Relaxed crystal structures

SrSn3S4 (Pm), relaxed in HSE06:
{"group": "Pm", "cell": {"a": 4.372, "b": 4.052, "c": 11.498, "beta": 92.92}, "sites": [["Sr", "1a", 0, 0, 0], ["Sn", "1a", 0.1696, 0, 0.5129], ["Sn", "1b", 0.5094, 0.5, 0.7344], ["Sn", "1b", 0.6788, 0.5, 0.2472], ["S", "1a", 0.2929, 0, 0.2556], ["S", "1a", 0.8989, 0, 0.7405], ["S", "1b", 0.49, 0.5, 0.9588], ["S", "1b", 0.7885, 0.5, 0.4676]]}

SrSn3S4 (R3m), relaxed in r2SCAN:
{"group": "R3m", "cell": {"a": 8.294, "c": 11.063}, "sites": [["Sr", "3a", 0, 0, 0], ["Sn", "9b", 0.5133, 0.4867, 0.0149], ["S", "9b", 0.4883, 0.5117, 0.4806], ["S", "3a", 0, 0, 0.5435]]}

HgS (F-43m), relaxed in HSE06:
{"group": "F-43m", "cell": {"a": 5.925}, "sites": [["Hg", "4a", 0, 0, 0], ["S", "4c", 0.25, 0.25, 0.25]]}
